Relaxed structures from a DFT study of Co on Cu's site at the 1/2⟨110⟩ 60° dislocation in Cu (Fm-3m)

They can include metastable forms and reference structures, such as a clean host or a free molecule. Learned potentials proposed many of the starting structures, and made any amorphous part.

The defect in the dipole's cell (CoCu629, net moment 1.1 μB), relaxed in PBEsol with the first 426 atoms held:
630
Lattice="38.3183 0 -0.6299 1.134 24.7042 0.6525 0 0 7.559" pbc="T T T"
Cu 18.339 0.992 -0.262
Cu 37.302 9.267 -0.253
Cu 22.832 0.849 -0.23
Cu 27.319 0.823 -0.156
Cu 19.851 2.97 -0.183
Cu 34.447 11.239 -0.177
Cu 31.819 0.883 -0.057
Cu 24.316 2.868 -0.147
Cu 28.772 2.868 -0.083
Cu 25.798 4.902 -0.086
Cu 21.376 4.965 -0.121
Cu 16.905 5.121 -0.135
Cu 22.924 6.986 -0.073
Cu 27.272 6.958 -0.053
Cu 31.613 7.018 -0.056
Cu 18.603 7.118 -0.092
Cu 35.933 7.139 -0.117
Cu 33.022 9.123 -0.106
Cu 30.176 11.139 -0.064
Cu 31.607 13.244 -0.091
Cu 33.232 2.956 -0.027
Cu 37.722 3.107 0.033
Cu 30.205 4.933 -0.049
Cu 34.618 5.036 -0.019
Cu 24.434 9.028 -0.037
Cu 28.729 9.04 -0.048
Cu 20.152 9.137 -0.045
Cu 25.911 11.092 -0.016
Cu 21.645 11.161 -0.004
Cu 23.115 13.19 0.03
Cu 27.36 13.18 -0.005
Cu 28.777 15.287 0.007
Cu 30.151 17.4 0.036
Cu 24.568 15.238 0.063
Cu 20.353 15.375 0.083
Cu 25.974 17.339 0.115
Cu 21.868 17.389 0.132
Cu 24.024 19.441 0.17
Cu 28.649 19.459 0.201
Cu 1.882 7.311 0.271
Cu 25.514 21.459 0.269
Cu 22.476 23.546 0.329
Cu 30.078 21.494 0.379
Cu 26.986 23.493 0.387
Cu 31.522 23.528 0.525
Cu 0.779 5.183 0.729
Cu 3.948 3.23 0.837
Cu 20.588 0.906 1.011
Cu 16.083 1.089 0.986
Cu 11.574 1.232 0.953
Cu 8.514 3.272 1.002
Cu 5.376 5.264 1.049
Cu 25.073 0.823 1.06
Cu 22.087 2.905 1.091
Cu 26.544 2.857 1.143
Cu 17.604 3.058 1.067
Cu 13.071 3.241 1.051
Cu 19.151 5.034 1.129
Cu 14.624 5.216 1.125
Cu 9.965 5.306 1.124
Cu 38.073 7.225 1.056
Cu 35.164 9.186 1.094
Cu 33.741 13.292 1.095
Cu 29.57 0.842 1.157
Cu 34.068 0.947 1.237
Cu 31.001 2.902 1.207
Cu 23.59 4.921 1.154
Cu 28.002 4.907 1.194
Cu 32.408 4.977 1.225
Cu 20.756 7.04 1.176
Cu 25.098 6.959 1.198
Cu 29.444 6.98 1.209
Cu 33.777 7.071 1.185
Cu 16.478 7.215 1.163
Cu 8.213 7.37 1.197
Cu 12.332 7.409 1.169
Cu 26.582 9.021 1.222
Cu 22.288 9.067 1.22
Cu 30.876 9.075 1.191
Cu 18.027 9.23 1.212
Cu 13.807 9.441 1.219
Cu 28.043 11.108 1.226
Cu 32.311 11.181 1.15
Cu 29.481 13.21 1.22
Cu 30.89 15.311 1.211
Cu 32.265 17.403 1.168
Cu 35.471 3.026 1.258
Cu 36.843 5.107 1.274
Cu 23.778 11.107 1.253
Cu 19.519 11.247 1.256
Cu 15.279 11.455 1.26
Cu 25.239 13.164 1.277
Cu 20.992 13.262 1.296
Cu 16.753 13.47 1.3
Cu 22.46 15.28 1.336
Cu 26.672 15.254 1.301
Cu 18.243 15.485 1.344
Cu 4.005 7.338 1.35
Cu 23.921 17.324 1.386
Cu 28.05 17.378 1.352
Cu 19.789 17.499 1.393
Cu 15.524 17.684 1.382
Cu 26.353 19.438 1.435
Cu 21.692 19.502 1.432
Cu 17.148 19.687 1.429
Cu 30.935 19.482 1.532
Cu 23.237 21.484 1.509
Cu 18.7 21.659 1.49
Cu 14.21 21.822 1.469
Cu 15.713 23.815 1.548
Cu 27.796 21.473 1.567
Cu 24.729 23.501 1.611
Cu 20.22 23.628 1.573
Cu 32.362 21.517 1.75
Cu 29.252 23.505 1.707
Cu 33.785 23.576 1.852
Cu 1.669 3.186 1.986
Cu 13.827 1.177 2.232
Cu 6.231 3.251 2.2
Cu 3.078 5.236 2.17
Cu 22.832 0.849 2.29
Cu 18.339 0.992 2.257
Cu 19.851 2.97 2.336
Cu 15.343 3.156 2.32
Cu 10.794 3.279 2.294
Cu 37.302 9.267 2.267
Cu 34.447 11.239 2.343
Cu 27.319 0.823 2.363
Cu 24.316 2.868 2.373
Cu 28.772 2.868 2.437
Cu 25.798 4.902 2.434
Cu 21.376 4.965 2.399
Cu 16.905 5.121 2.384
Cu 7.662 5.286 2.365
Cu 12.299 5.29 2.387
Cu 22.924 6.986 2.447
Cu 18.603 7.118 2.427
Cu 35.933 7.139 2.403
Cu 14.389 7.326 2.424
Cu 10.282 7.41 2.438
Cu 33.022 9.123 2.414
Cu 31.607 13.244 2.429
Cu 33.018 15.344 2.383
Cu 31.819 0.883 2.463
Cu 33.232 2.956 2.492
Cu 30.205 4.933 2.47
Cu 34.618 5.036 2.501
Cu 27.272 6.958 2.466
Cu 31.613 7.018 2.463
Cu 6.117 7.343 2.503
Cu 24.434 9.028 2.483
Cu 28.729 9.04 2.472
Cu 20.152 9.137 2.475
Cu 15.915 9.339 2.473
Cu 11.7 9.499 2.49
Cu 25.911 11.092 2.504
Cu 30.176 11.139 2.456
Cu 21.645 11.161 2.515
Cu 17.398 11.351 2.517
Cu 13.156 11.537 2.525
Cu 23.115 13.19 2.549
Cu 27.36 13.18 2.514
Cu 28.777 15.287 2.526
Cu 37.722 3.107 2.552
Cu 18.872 13.364 2.558
Cu 14.627 13.561 2.56
Cu 24.568 15.238 2.583
Cu 20.353 15.375 2.603
Cu 16.121 15.583 2.602
Cu 25.974 17.339 2.635
Cu 30.151 17.4 2.555
Cu 21.868 17.389 2.652
Cu 17.672 17.601 2.65
Cu 24.025 19.441 2.689
Cu 28.649 19.459 2.72
Cu 19.401 19.596 2.692
Cu 14.919 19.76 2.68
Cu 16.449 21.751 2.742
Cu 1.882 7.311 2.79
Cu 25.514 21.459 2.788
Cu 20.964 21.561 2.758
Cu 22.476 23.546 2.849
Cu 17.964 23.725 2.821
Cu 13.468 23.881 2.791
Cu 30.078 21.494 2.898
Cu 26.986 23.493 2.907
Cu 31.522 23.528 3.045
Cu 0.779 5.183 3.249
Cu 3.948 3.23 3.357
Cu 20.588 0.906 3.531
Cu 16.083 1.089 3.505
Cu 11.574 1.232 3.472
Cu 8.514 3.272 3.521
Cu 25.073 0.823 3.579
Cu 22.087 2.905 3.61
Cu 17.604 3.058 3.587
Cu 13.071 3.241 3.571
Cu 19.151 5.034 3.649
Cu 14.624 5.216 3.644
Cu 5.376 5.264 3.569
Cu 9.965 5.306 3.644
Cu 38.073 7.225 3.576
Cu 35.164 9.186 3.614
Cu 33.741 13.292 3.615
Cu 29.57 0.842 3.676
Cu 26.544 2.857 3.662
Cu 31.001 2.902 3.727
Cu 23.59 4.921 3.674
Cu 28.002 4.907 3.713
Cu 32.408 4.977 3.744
Cu 20.756 7.04 3.696
Cu 25.098 6.959 3.718
Cu 29.444 6.98 3.729
Cu 33.777 7.071 3.705
Cu 16.478 7.215 3.683
Cu 8.213 7.37 3.717
Cu 12.332 7.409 3.689
Cu 26.582 9.021 3.741
Cu 22.288 9.067 3.739
Cu 30.876 9.075 3.711
Cu 18.027 9.23 3.732
Cu 13.807 9.441 3.739
Cu 28.043 11.108 3.746
Cu 32.311 11.181 3.669
Cu 29.481 13.21 3.74
Cu 30.89 15.311 3.731
Cu 32.265 17.403 3.688
Cu 34.068 0.947 3.757
Cu 35.471 3.026 3.777
Cu 36.843 5.107 3.793
Cu 23.778 11.107 3.772
Cu 19.519 11.247 3.776
Cu 15.279 11.455 3.779
Cu 25.239 13.164 3.796
Cu 20.992 13.262 3.816
Cu 16.753 13.47 3.819
Cu 26.672 15.254 3.821
Cu 4.005 7.338 3.87
Cu 22.46 15.28 3.855
Cu 18.243 15.485 3.864
Cu 23.921 17.324 3.905
Cu 28.05 17.378 3.872
Cu 19.789 17.499 3.913
Cu 15.524 17.684 3.902
Cu 17.148 19.687 3.948
Cu 26.353 19.438 3.955
Cu 21.692 19.502 3.951
Cu 23.237 21.484 4.028
Cu 18.7 21.659 4.01
Cu 14.21 21.822 3.989
Cu 30.935 19.482 4.052
Cu 27.796 21.473 4.087
Cu 24.729 23.501 4.13
Cu 20.22 23.628 4.093
Cu 15.713 23.815 4.068
Cu 29.252 23.505 4.226
Cu 32.362 21.517 4.27
Cu 33.785 23.576 4.372
Cu 1.669 3.186 4.505
Cu 6.231 3.251 4.719
Cu 3.078 5.236 4.69
Cu 22.832 0.849 4.81
Cu 18.339 0.992 4.777
Cu 13.827 1.177 4.751
Cu 15.343 3.156 4.84
Cu 10.794 3.279 4.814
Cu 37.302 9.267 4.786
Cu 27.319 0.823 4.883
Cu 24.316 2.868 4.892
Cu 19.851 2.97 4.856
Cu 21.376 4.965 4.919
Cu 16.905 5.121 4.904
Cu 7.662 5.286 4.885
Cu 12.299 5.29 4.907
Cu 18.603 7.118 4.947
Cu 35.933 7.139 4.922
Cu 14.389 7.326 4.943
Cu 33.022 9.123 4.934
Cu 34.447 11.239 4.862
Cu 31.607 13.244 4.948
Cu 33.018 15.344 4.902
Cu 31.819 0.883 4.982
Cu 28.772 2.868 4.956
Cu 33.232 2.956 5.012
Cu 25.798 4.902 4.953
Cu 30.205 4.933 4.99
Cu 34.618 5.036 5.02
Cu 22.924 6.986 4.966
Cu 27.272 6.958 4.986
Cu 31.613 7.018 4.983
Cu 6.117 7.343 5.022
Cu 10.282 7.41 4.958
Cu 24.434 9.028 5.003
Cu 28.729 9.04 4.992
Cu 20.152 9.137 4.994
Cu 15.915 9.339 4.992
Cu 11.7 9.499 5.01
Cu 25.911 11.092 5.023
Cu 30.176 11.139 4.975
Cu 21.645 11.161 5.035
Cu 17.398 11.351 5.037
Cu 13.156 11.537 5.045
Cu 27.36 13.18 5.034
Cu 28.777 15.287 5.046
Cu 37.722 3.107 5.072
Cu 23.115 13.19 5.069
Cu 18.872 13.364 5.078
Cu 14.627 13.561 5.08
Cu 24.568 15.238 5.102
Cu 20.353 15.375 5.122
Cu 16.121 15.583 5.122
Cu 30.151 17.4 5.075
Cu 25.974 17.339 5.155
Cu 21.868 17.389 5.172
Cu 17.672 17.601 5.17
Cu 24.024 19.441 5.209
Cu 28.649 19.459 5.24
Cu 19.401 19.596 5.211
Cu 14.919 19.76 5.199
Cu 1.882 7.311 5.31
Cu 25.514 21.459 5.308
Cu 20.964 21.561 5.278
Cu 16.449 21.751 5.262
Cu 17.964 23.725 5.341
Cu 13.468 23.881 5.311
Cu 30.078 21.494 5.418
Cu 22.476 23.546 5.368
Cu 26.986 23.493 5.427
Cu 31.522 23.528 5.564
Cu 0.779 5.183 5.768
Cu 3.948 3.23 5.877
Cu 16.083 1.089 6.025
Cu 11.574 1.232 5.992
Cu 8.514 3.272 6.041
Cu 25.073 0.823 6.099
Cu 20.588 0.906 6.05
Cu 22.087 2.905 6.13
Cu 17.604 3.058 6.107
Cu 13.071 3.241 6.09
Cu 5.376 5.264 6.088
Cu 38.073 7.225 6.096
Cu 35.164 9.186 6.133
Cu 33.741 13.292 6.134
Cu 29.57 0.842 6.196
Cu 26.544 2.857 6.182
Cu 31.001 2.902 6.247
Cu 23.59 4.921 6.194
Cu 28.002 4.907 6.233
Cu 19.151 5.034 6.168
Cu 14.624 5.216 6.164
Cu 9.965 5.306 6.164
Cu 20.756 7.04 6.215
Cu 25.098 6.959 6.237
Cu 29.444 6.98 6.249
Cu 33.777 7.071 6.224
Cu 16.478 7.215 6.202
Cu 8.213 7.37 6.236
Cu 12.332 7.409 6.209
Cu 30.876 9.075 6.231
Cu 32.311 11.181 6.189
Cu 32.265 17.403 6.207
Cu 34.068 0.947 6.277
Cu 35.471 3.026 6.297
Cu 32.408 4.977 6.264
Cu 36.843 5.107 6.313
Cu 26.582 9.021 6.261
Cu 22.288 9.067 6.259
Cu 18.027 9.23 6.251
Cu 13.807 9.441 6.258
Cu 23.778 11.107 6.292
Cu 28.043 11.108 6.265
Cu 19.519 11.247 6.296
Cu 15.279 11.455 6.299
Cu 25.239 13.164 6.316
Cu 29.481 13.21 6.259
Cu 20.992 13.262 6.335
Cu 16.753 13.47 6.339
Cu 26.672 15.254 6.34
Cu 30.89 15.311 6.251
Cu 4.005 7.338 6.389
Cu 22.46 15.28 6.375
Cu 18.243 15.485 6.384
Cu 23.921 17.324 6.425
Cu 28.05 17.378 6.392
Cu 19.789 17.499 6.433
Cu 15.524 17.684 6.422
Cu 26.353 19.438 6.475
Cu 21.692 19.502 6.471
Cu 17.148 19.687 6.468
Cu 23.237 21.484 6.548
Cu 18.7 21.659 6.53
Cu 14.21 21.822 6.509
Cu 30.935 19.482 6.572
Cu 27.796 21.473 6.606
Cu 24.729 23.501 6.65
Cu 20.22 23.628 6.614
Cu 15.713 23.815 6.588
Cu 29.252 23.505 6.746
Cu 32.362 21.517 6.789
Cu 33.785 23.576 6.892
Cu 1.669 3.186 7.025
Cu 6.231 3.251 7.239
Cu 3.078 5.236 7.209
Cu 13.827 1.177 7.271
Cu 10.794 3.279 7.334
Cu 15.343 3.156 7.359
Cu 7.662 5.286 7.405
Cu 12.299 5.29 7.426
Cu 33.018 15.344 7.422
Cu 6.117 7.343 7.542
Cu 14.389 7.326 7.463
Cu 10.282 7.41 7.478
Cu 15.915 9.339 7.512
Cu 11.7 9.499 7.53
Cu 17.398 11.351 7.556
Cu 13.156 11.537 7.565
Cu 18.872 13.364 7.599
Cu 14.627 13.561 7.599
Cu 16.121 15.583 7.641
Cu 17.672 17.601 7.689
Cu 19.401 19.596 7.732
Cu 14.919 19.76 7.72
Cu 20.964 21.561 7.798
Cu 16.449 21.751 7.781
Cu 13.468 23.881 7.83
Cu 17.964 23.725 7.86
Cu 36.322 1.026 0.007
Cu 33.239 19.514 0.436
Cu 34.639 21.571 0.59
Cu 36.044 23.65 0.635
Cu 2.519 1.178 0.718
Cu 37.776 19.65 0.663
Cu 39.149 21.731 0.675
Cu 36.522 17.537 0.843
Cu 7.054 1.238 0.868
Cu 38.012 13.446 0.907
Cu 36.582 11.314 0.997
Cu 35.156 15.408 1.003
Cu 9.595 9.494 1.25
Cu 5.38 9.436 1.329
Cu 6.79 11.54 1.328
Cu 11.031 11.575 1.277
Cu 8.229 13.64 1.326
Cu 12.495 13.625 1.303
Cu 9.694 15.72 1.334
Cu 13.987 15.659 1.338
Cu 3.888 19.764 1.341
Cu 2.235 23.808 1.326
Cu 2.534 11.463 1.441
Cu 3.964 13.574 1.394
Cu 1.114 15.572 1.444
Cu 5.397 15.687 1.365
Cu 2.513 17.683 1.371
Cu 6.827 17.767 1.354
Cu 11.183 17.778 1.362
Cu 8.284 19.835 1.369
Cu 12.701 19.811 1.406
Cu 5.296 21.845 1.356
Cu 9.75 21.881 1.422
Cu 6.732 23.903 1.413
Cu 1.12 9.352 1.523
Cu 11.226 23.913 1.505
Cu 0.261 1.108 1.929
Cu 35.529 19.575 1.855
Cu 36.9 21.653 1.904
Cu 38.301 23.733 1.926
Cu 38.668 17.619 2.029
Cu 4.784 1.218 2.052
Cu 9.318 1.248 2.18
Cu 38.716 11.397 2.161
Cu 37.292 15.494 2.155
Cu 34.391 17.446 2.241
Cu 35.877 13.363 2.261
Cu 36.321 1.026 2.527
Cu 7.49 9.462 2.541
Cu 4.665 11.507 2.633
Cu 8.91 11.566 2.557
Cu 6.097 13.614 2.612
Cu 10.361 13.649 2.57
Cu 3.26 15.642 2.65
Cu 7.547 15.707 2.602
Cu 11.843 15.706 2.594
Co 4.667 17.731 2.61
Cu 13.357 17.744 2.632
Cu 9.006 17.784 2.612
Cu 1.676 19.719 2.579
Cu 6.077 19.803 2.61
Cu 10.492 19.836 2.648
Cu 3.068 21.795 2.59
Cu 7.522 21.873 2.648
Cu 4.483 23.868 2.623
Cu 3.256 9.407 2.669
Cu 1.829 13.52 2.714
Cu 11.979 21.865 2.71
Cu 8.982 23.918 2.725
Cu 33.239 19.514 2.955
Cu 34.638 21.571 3.11
Cu 2.519 1.177 3.238
Cu 37.775 19.651 3.183
Cu 39.149 21.731 3.195
Cu 36.044 23.65 3.155
Cu 7.053 1.238 3.387
Cu 38.012 13.447 3.426
Cu 36.522 17.537 3.362
Cu 36.583 11.314 3.517
Cu 35.156 15.408 3.523
Cu 5.379 9.436 3.85
Cu 9.595 9.493 3.77
Cu 6.79 11.541 3.847
Cu 11.031 11.575 3.796
Cu 8.229 13.64 3.846
Cu 12.495 13.625 3.823
Cu 3.887 19.764 3.849
Cu 2.235 23.808 3.846
Cu 3.964 13.574 3.913
Cu 5.396 15.687 3.873
Cu 9.694 15.721 3.854
Cu 13.987 15.659 3.858
Cu 2.513 17.684 3.879
Cu 6.827 17.767 3.861
Cu 11.183 17.778 3.881
Cu 8.285 19.835 3.887
Cu 12.702 19.811 3.926
Cu 5.295 21.845 3.875
Cu 9.751 21.881 3.942
Cu 6.732 23.903 3.932
Cu 1.12 9.352 4.043
Cu 2.534 11.463 3.961
Cu 1.113 15.572 3.963
Cu 11.226 23.913 4.025
Cu 0.26 1.109 4.449
Cu 35.53 19.575 4.375
Cu 36.9 21.653 4.423
Cu 38.301 23.732 4.446
Cu 38.667 17.619 4.549
Cu 4.784 1.218 4.572
Cu 9.317 1.247 4.7
Cu 38.717 11.398 4.68
Cu 37.292 15.494 4.675
Cu 35.877 13.363 4.78
Cu 34.391 17.446 4.76
Cu 36.322 1.026 5.046
Cu 7.49 9.462 5.06
Cu 8.91 11.568 5.076
Cu 6.096 13.614 5.131
Cu 10.362 13.649 5.09
Cu 7.544 15.709 5.12
Cu 11.842 15.706 5.114
Cu 4.669 17.733 5.12
Cu 9.006 17.785 5.131
Cu 1.678 19.718 5.099
Cu 6.085 19.814 5.13
Cu 3.068 21.795 5.109
Cu 4.483 23.867 5.143
Cu 3.256 9.406 5.188
Cu 4.665 11.508 5.153
Cu 1.829 13.519 5.234
Cu 3.255 15.632 5.17
Cu 13.358 17.744 5.152
Cu 10.491 19.836 5.168
Cu 7.523 21.875 5.168
Cu 11.979 21.865 5.229
Cu 8.981 23.918 5.245
Cu 33.241 19.514 5.476
Cu 34.639 21.572 5.629
Cu 37.775 19.651 5.702
Cu 39.149 21.731 5.715
Cu 36.044 23.65 5.675
Cu 2.519 1.177 5.758
Cu 7.054 1.239 5.907
Cu 38.011 13.446 5.946
Cu 36.52 17.537 5.882
Cu 36.582 11.313 6.036
Cu 35.156 15.408 6.043
Cu 9.594 9.494 6.29
Cu 11.032 11.574 6.316
Cu 12.496 13.624 6.342
Cu 5.379 9.436 6.369
Cu 6.79 11.539 6.367
Cu 3.964 13.573 6.432
Cu 8.228 13.641 6.365
Cu 5.398 15.68 6.398
Cu 9.692 15.721 6.374
Cu 13.986 15.659 6.378
Cu 2.507 17.683 6.404
Cu 6.833 17.768 6.387
Cu 11.185 17.778 6.401
Cu 3.886 19.771 6.375
Cu 8.286 19.836 6.408
Cu 12.701 19.811 6.446
Cu 5.296 21.847 6.395
Cu 2.234 23.81 6.365
Cu 2.533 11.462 6.481
Cu 1.112 15.572 6.483
Cu 9.752 21.882 6.461
Cu 6.733 23.905 6.452
Cu 11.227 23.913 6.545
Cu 1.119 9.351 6.563
Cu 35.53 19.575 6.895
Cu 36.9 21.653 6.943
Cu 0.26 1.109 6.969
Cu 38.302 23.732 6.966
Cu 4.784 1.218 7.092
Cu 38.667 17.619 7.069
Cu 9.318 1.247 7.22
Cu 38.717 11.397 7.2
Cu 37.293 15.494 7.194
Cu 35.877 13.363 7.3
Cu 34.391 17.447 7.281
Cu 7.49 9.461 7.58
Cu 8.91 11.568 7.596
Cu 10.362 13.649 7.609
Cu 7.544 15.708 7.642
Cu 11.841 15.706 7.633
Cu 1.678 19.717 7.62
Cu 6.085 19.814 7.649
Cu 3.068 21.795 7.629
Cu 3.256 9.407 7.708
Cu 4.665 11.508 7.673
Cu 6.096 13.614 7.652
Cu 3.255 15.632 7.689
Cu 4.668 17.732 7.66
Cu 13.358 17.744 7.672
Cu 9.006 17.784 7.652
Cu 10.491 19.836 7.687
Cu 7.523 21.875 7.688
Cu 11.979 21.865 7.75
Cu 4.483 23.867 7.662
Cu 1.828 13.519 7.754
Cu 8.981 23.918 7.764

The defect in the perfect supercell (CoCu242, net moment 0.9 μB), relaxed in PBEsol with the first 39 atoms held:
243
Lattice="19.6389 0 1.2598 10.9105 18.5157 1.2598 0 0 7.559" pbc="T T T"
Cu 6.546 6.172 1.26
Cu 8.001 8.229 1.26
Cu 7.274 4.115 2.52
Cu 8.728 6.172 2.52
Cu 5.819 8.229 2.52
Cu 10.183 8.229 2.52
Cu 23.276 8.229 2.52
Cu 16.002 10.287 2.52
Cu 20.366 10.287 2.52
Cu 17.457 12.344 2.52
Cu 18.912 14.401 2.52
Cu 6.546 6.172 3.78
Cu 8.001 8.229 3.78
Cu 18.184 10.287 3.78
Cu 19.639 12.344 3.78
Cu 7.274 4.115 5.039
Cu 8.728 6.172 5.039
Cu 5.819 8.229 5.039
Cu 10.183 8.229 5.039
Cu 23.276 8.229 5.039
Cu 16.002 10.287 5.039
Cu 20.366 10.287 5.039
Cu 17.457 12.344 5.039
Cu 18.912 14.401 5.039
Cu 6.546 6.172 6.299
Cu 8.001 8.229 6.299
Cu 18.184 10.287 6.299
Cu 19.639 12.344 6.299
Cu 7.274 4.115 7.559
Cu 8.728 6.172 7.559
Cu 5.819 8.229 7.559
Cu 10.183 8.229 7.559
Cu 23.276 8.229 7.559
Cu 16.002 10.287 7.559
Cu 20.366 10.287 7.559
Cu 17.457 12.344 7.559
Cu 18.912 14.401 7.559
Cu 18.184 10.287 8.819
Cu 19.639 12.344 8.819
Cu 2.177 0.001 1.259
Cu 6.546 0 1.26
Cu 10.913 0 1.26
Cu 15.286 -0.001 1.255
Cu 16.734 2.046 1.255
Cu 3.635 2.057 1.26
Cu 8.001 2.057 1.26
Cu 12.367 2.056 1.26
Cu 5.091 4.114 1.26
Cu 9.456 4.114 1.26
Cu 13.821 4.112 1.26
Cu 10.911 6.172 1.26
Cu 15.275 6.169 1.26
Cu 12.365 8.229 1.26
Cu 9.456 10.287 1.26
Cu 13.82 10.287 1.26
Cu 10.91 12.347 1.26
Cu 12.364 14.404 1.261
Cu 4.363 0 2.52
Cu 8.729 0 2.519
Cu 13.097 -0.001 2.52
Cu 17.456 0 2.509
Cu 1.453 2.057 2.52
Cu 5.817 2.057 2.52
Cu 10.185 2.057 2.52
Cu 14.551 2.054 2.519
Cu 18.911 2.057 2.521
Cu 2.91 4.114 2.519
Cu 11.639 4.114 2.52
Cu 16.004 4.109 2.52
Cu 20.365 4.114 2.52
Cu 4.364 6.172 2.52
Cu 13.093 6.17 2.52
Cu 17.456 6.17 2.52
Cu 21.82 6.172 2.52
Cu 14.547 8.229 2.52
Cu 18.911 8.229 2.52
Cu 7.274 10.287 2.52
Cu 11.638 10.287 2.52
Cu 24.731 10.287 2.52
Cu 8.728 12.346 2.52
Cu 13.092 12.346 2.52
Cu 21.821 12.345 2.52
Cu 26.186 12.345 2.52
Cu 10.181 14.407 2.52
Cu 14.547 14.402 2.52
Cu 23.276 14.403 2.52
Cu 27.639 14.405 2.52
Cu 11.633 16.462 2.519
Cu 16.001 16.459 2.52
Cu 20.367 16.459 2.521
Cu 24.734 16.46 2.52
Cu 29.088 16.469 2.514
Cu 2.177 0.001 3.78
Cu 6.546 0 3.78
Cu 10.911 0 3.78
Cu 15.279 -0.002 3.78
Cu 19.634 0.002 3.78
Cu 3.634 2.057 3.78
Cu 8.002 2.057 3.779
Cu 12.369 2.055 3.78
Cu 16.733 2.052 3.78
Cu 5.091 4.114 3.78
Cu 9.456 4.115 3.779
Cu 13.822 4.112 3.78
Cu 18.184 4.113 3.78
Cu 10.911 6.171 3.78
Cu 15.275 6.17 3.78
Cu 19.639 6.173 3.78
Cu 12.366 8.228 3.78
Cu 16.729 8.228 3.78
Cu 21.094 8.23 3.78
Cu 9.456 10.288 3.78
Cu 13.819 10.288 3.78
Cu 22.549 10.288 3.779
Cu 10.91 12.346 3.78
Cu 15.275 12.345 3.78
Cu 24.004 12.345 3.78
Cu 12.363 14.405 3.78
Cu 16.73 14.401 3.78
Cu 21.094 14.402 3.78
Cu 25.458 14.403 3.78
Cu 13.816 16.461 3.78
Cu 18.183 16.459 3.78
Cu 22.551 16.459 3.78
Cu 26.912 16.459 3.781
Cu 4.361 0 5.04
Cu 8.728 0 5.04
Cu 13.098 -0.001 5.04
Cu 1.451 2.056 5.04
Cu 5.818 2.057 5.039
Cu 10.184 2.057 5.039
Cu 14.552 2.054 5.041
Cu 18.911 2.057 5.038
Cu 2.909 4.113 5.039
Cu 11.639 4.114 5.039
Cu 16.004 4.109 5.04
Cu 20.366 4.113 5.039
Cu 4.364 6.171 5.039
Cu 13.093 6.17 5.039
Cu 17.457 6.17 5.04
Cu 21.82 6.171 5.04
Cu 14.547 8.229 5.04
Cu 18.911 8.229 5.04
Cu 7.274 10.287 5.04
Cu 11.638 10.287 5.039
Cu 24.73 10.286 5.039
Cu 8.729 12.346 5.04
Cu 13.092 12.346 5.039
Cu 21.821 12.344 5.04
Cu 26.185 12.344 5.039
Cu 10.181 14.407 5.04
Cu 14.547 14.402 5.04
Cu 23.276 14.402 5.04
Cu 27.64 14.403 5.04
Cu 11.634 16.462 5.041
Cu 15.999 16.459 5.04
Cu 20.368 16.459 5.039
Cu 24.732 16.459 5.04
Cu 29.091 16.464 5.04
Cu 17.457 0 5.051
Cu 2.176 0 6.3
Cu 6.545 0 6.3
Cu 10.913 0 6.299
Cu 15.288 0 6.306
Cu 19.627 0.001 6.306
Cu 16.735 2.047 6.306
Cu 3.636 2.057 6.299
Cu 8 2.057 6.299
Cu 12.367 2.056 6.299
Cu 5.091 4.114 6.3
Cu 9.457 4.114 6.299
Cu 13.821 4.112 6.299
Cu 18.184 4.111 6.299
Cu 10.911 6.172 6.299
Cu 15.275 6.169 6.299
Cu 19.638 6.171 6.299
Cu 12.365 8.229 6.299
Cu 16.729 8.229 6.299
Cu 21.094 8.229 6.299
Cu 9.456 10.287 6.299
Cu 13.82 10.287 6.299
Cu 22.549 10.287 6.299
Cu 10.91 12.347 6.3
Cu 15.274 12.345 6.299
Cu 24.004 12.344 6.299
Cu 12.364 14.404 6.3
Cu 16.729 14.402 6.299
Cu 21.094 14.402 6.3
Cu 25.459 14.402 6.3
Cu 13.817 16.46 6.3
Cu 18.184 16.459 6.299
Cu 22.55 16.459 6.3
Cu 26.912 16.459 6.299
Cu 4.361 0 7.559
Cu 8.729 0 7.559
Cu 13.098 0 7.559
Co 17.455 0 7.558
Cu 18.903 2.047 7.56
Cu 1.451 2.056 7.558
Cu 5.819 2.056 7.559
Cu 10.183 2.057 7.559
Cu 14.549 2.056 7.559
Cu 2.907 4.113 7.559
Cu 11.639 4.114 7.559
Cu 16.003 4.11 7.559
Cu 20.364 4.112 7.559
Cu 4.364 6.171 7.559
Cu 13.093 6.171 7.559
Cu 17.457 6.171 7.559
Cu 21.82 6.172 7.559
Cu 14.548 8.228 7.559
Cu 18.911 8.229 7.559
Cu 7.274 10.287 7.559
Cu 11.637 10.288 7.559
Cu 24.731 10.287 7.559
Cu 8.729 12.345 7.559
Cu 13.092 12.345 7.559
Cu 21.821 12.345 7.559
Cu 26.186 12.346 7.559
Cu 10.182 14.406 7.56
Cu 14.546 14.402 7.559
Cu 23.278 14.402 7.559
Cu 27.64 14.405 7.56
Cu 11.636 16.459 7.56
Cu 16.002 16.459 7.56
Cu 20.366 16.459 7.559
Cu 24.734 16.46 7.56
Cu 29.089 16.47 7.565
Cu 19.624 0.001 8.813
Cu 18.184 4.111 8.819
Cu 19.638 6.17 8.819
Cu 16.729 8.229 8.819
Cu 21.093 8.229 8.819
Cu 22.548 10.286 8.819
Cu 15.274 12.345 8.819
Cu 24.003 12.344 8.819
Cu 16.729 14.402 8.819
Cu 21.094 14.402 8.819
Cu 25.46 14.404 8.82
Cu 13.817 16.46 8.82
Cu 18.185 16.459 8.819
Cu 22.549 16.459 8.819
Cu 26.92 16.469 8.819
